Relaxed structures from a DFT study of these cases:
- bulk polar (Pca21) ZrO2; stress-free
- bulk rock-salt TiN; stress-free
- a shorted capacitor of polar (Pca21) ZrO2 (001) between Ti-ended TiN(111) electrodes; 8 cation planes thick, rock-salt TiN strained to fit the film, abrupt single-domain model

They can include metastable forms, forms that only their symmetry keeps from distorting, and reference structures, such as a clean host or a free molecule. Many lattices were held, and may come from another functional. Learned potentials proposed many of the starting structures, and made any amorphous part.

A periodic stack of film and electrode (30 N, 96 O, 40 Ti and 48 Zr atoms), relaxed in r2SCAN+rVV10 with its third lattice vector free:
214
Lattice="5.2694 0 0 0 15.1772 0 -1.3713 -7.5922 30.0232" pbc="T T T"
Zr 5.263 5.024 0.013
O 0.913 1.52 0.729
O 3.538 5.974 0.734
O 3.552 11.051 0.766
O 0.934 11.565 0.84
O 3.538 0.914 0.929
O 0.9 6.588 0.884
O 4.167 3.539 1.059
O 1.528 3.954 1.07
O 4.089 8.589 1.073
O 4.079 13.652 1.091
O 1.413 14.094 1.104
O 1.485 8.983 1.184
Zr 0.169 2.507 2.434
Zr 2.807 4.982 2.436
Zr 2.81 10.029 2.444
Zr 2.8 -0.16 2.489
Zr 0.168 7.677 2.487
Zr 0.167 12.683 2.451
O 4.561 5.987 3.242
O 4.555 0.92 3.322
O 1.915 1.507 3.261
O 1.923 6.586 3.3
O 4.576 11.035 3.27
O 1.938 11.661 3.282
O 3.826 3.598 3.67
O 1.191 3.898 3.672
O 3.84 8.66 3.707
O 1.217 8.993 3.748
O 3.856 13.687 3.725
O 1.203 14.025 3.727
Zr -0.125 -0.121 5.034
Zr 2.515 2.563 4.982
Zr -0.117 4.946 4.977
Zr 2.508 7.633 5.022
Zr -0.13 10.011 5.023
Zr 2.503 12.678 5.028
O 3.389 0.903 5.796
O 0.769 1.544 5.792
O 3.402 5.961 5.777
O 0.756 6.606 5.787
O 3.382 11.014 5.795
O 0.749 11.671 5.8
O 4.095 -1.486 6.289
O 1.463 -1.126 6.292
O 4.115 3.577 6.25
O 1.48 3.933 6.252
O 4.098 8.634 6.281
O 1.462 8.993 6.292
Zr 0.2 2.574 7.542
Zr 2.836 4.939 7.537
Zr 2.824 -0.115 7.562
Zr 0.192 7.627 7.556
Zr 2.821 9.996 7.567
Zr 0.187 12.691 7.57
O 4.59 0.899 8.32
O 1.95 1.559 8.327
O 4.586 5.952 8.32
O 1.956 6.613 8.314
O 4.583 11.01 8.322
O 1.949 11.678 8.325
O 3.872 -1.479 8.835
O 1.238 -1.121 8.842
O 3.881 3.575 8.82
O 1.247 3.939 8.82
O 3.874 8.632 8.835
O 1.237 8.991 8.833
Zr 2.504 -2.479 10.106
Zr -0.127 -0.111 10.103
Zr 2.516 2.583 10.098
Zr -0.119 4.932 10.095
Zr 2.509 7.625 10.099
Zr -0.129 9.993 10.103
O 3.384 0.904 10.865
O 0.759 1.561 10.87
O 3.394 5.953 10.866
O 0.749 6.612 10.861
O 3.374 11.014 10.86
O 0.74 11.678 10.865
O 4.086 -1.476 11.369
O 1.455 -1.119 11.391
O 4.106 3.58 11.383
O 1.471 3.937 11.383
O 4.09 8.635 11.385
O 1.453 8.992 11.365
Zr 0.181 -2.466 12.637
Zr 2.849 4.948 12.648
Zr 2.815 9.988 12.633
Zr 2.836 -0.106 12.655
Zr 0.215 2.57 12.651
Zr 0.202 7.626 12.65
O 4.603 0.876 13.397
O 1.969 6.643 13.393
O 4.542 11.034 13.422
O 1.905 11.66 13.434
O 1.947 1.558 13.464
O 4.579 5.965 13.463
O 3.898 -1.512 13.917
O 1.269 -1.099 13.941
O 3.921 3.541 13.94
O 1.286 3.98 13.94
O 3.905 8.623 13.935
O 1.266 9.03 13.909
Zr 2.39 -2.482 15.204
Zr -0.185 -0.168 15.209
Zr 2.436 2.668 15.242
Zr -0.199 4.857 15.24
Zr 2.455 7.687 15.201
Zr -0.235 10.009 15.195
O 3.772 1.247 16.03
O 1.138 6.277 16.024
O 1.069 -3.86 16.184
O 3.702 -3.8 16.162
O 1.175 1.216 16.184
O 3.813 6.31 16.186
O 3.706 -1.285 16.368
O 1.077 8.805 16.354
O 1.144 -1.344 16.499
O 1.124 3.749 16.505
O 3.757 3.78 16.506
O 3.787 8.87 16.489
Zr -0.306 -2.568 17.548
Zr 2.538 0.054 17.535
Zr -0.137 2.222 17.536
Zr 2.492 5.312 17.533
Zr -0.093 7.476 17.534
Zr 2.34 10.066 17.552
O 3.513 1.637 18.822
O 0.88 5.911 18.827
O 3.829 -4.394 18.855
O 1.188 -3.233 18.868
O 0.93 3.114 19.061
O 3.568 4.444 19.062
Ti -0.752 -0.028 19.974
Ti 1.889 7.587 19.971
Ti 1.935 -1.575 20.127
Ti 1.873 1.514 20.12
Ti -0.763 6.038 20.133
Ti -0.698 9.119 20.123
Ti 2.005 -4.535 20.222
Ti -0.624 -3.096 20.221
Ti -0.837 3.072 20.244
Ti 1.797 4.492 20.246
N 0.184 -1.519 21.224
N 2.799 -0.017 21.231
N 0.112 1.492 21.238
N 0.169 7.572 21.236
N 2.826 9.066 21.232
N 0.219 -4.613 21.275
N 2.855 -3.023 21.273
N 2.718 3.013 21.347
N 2.753 6.067 21.25
N 0.085 4.552 21.352
Ti 3.703 -1.51 22.397
Ti 1.015 -0.021 22.411
Ti 3.662 7.575 22.428
Ti 1.072 9.055 22.412
Ti 3.723 -4.575 22.473
Ti 1.089 -3.054 22.473
Ti 3.63 1.475 22.462
Ti 1.014 3.021 22.507
Ti 3.656 4.548 22.515
Ti 1.011 6.086 22.469
N 1.937 -4.594 23.669
N -0.701 -3.047 23.661
N 1.925 -1.52 23.656
N -0.732 -0.005 23.662
N 1.886 1.502 23.69
N -0.752 3.017 23.713
N 1.892 4.552 23.716
N -0.732 6.067 23.709
N 1.911 7.564 23.686
N -0.7 9.066 23.672
Ti 2.801 -6.097 24.893
Ti 0.166 -4.584 24.897
Ti 2.798 -3.05 24.894
Ti 0.146 -1.516 24.876
Ti 2.767 -0.019 24.898
Ti 0.152 1.501 24.915
Ti 2.769 3.021 24.96
Ti 0.137 4.547 24.97
Ti 2.792 6.073 24.954
Ti 0.161 7.574 24.953
N 3.696 -4.576 26.046
N 1.056 -3.054 26.031
N 1.036 -6.085 26.128
N 3.645 -1.536 26.071
N 0.999 -0.013 26.098
N 3.63 1.493 26.126
N 1.049 3.038 26.148
N 3.668 7.582 26.13
N 3.69 4.52 26.194
N 1.029 6.075 26.165
Ti 1.966 -4.558 27.148
Ti -0.675 -3.061 27.119
Ti -0.79 -6.047 27.236
Ti 1.862 -1.534 27.175
Ti -0.79 -0.042 27.218
Ti 1.833 1.489 27.245
Ti -0.676 2.945 27.218
Ti 1.939 4.581 27.205
Ti -0.711 6.065 27.278
Ti 1.946 7.602 27.286
O 2.831 -3.05 28.346
O 0.163 -4.487 28.369
O 2.751 -5.982 28.521
O 0.102 -1.554 28.471
O 2.658 -0.065 28.451
O 0.049 1.36 28.547
Zr 1.128 -0.011 29.945
Zr 1.244 -5.163 29.999
Zr 3.824 2.489 29.986
Zr 1.144 5.048 30.002
Zr 3.783 7.509 29.95
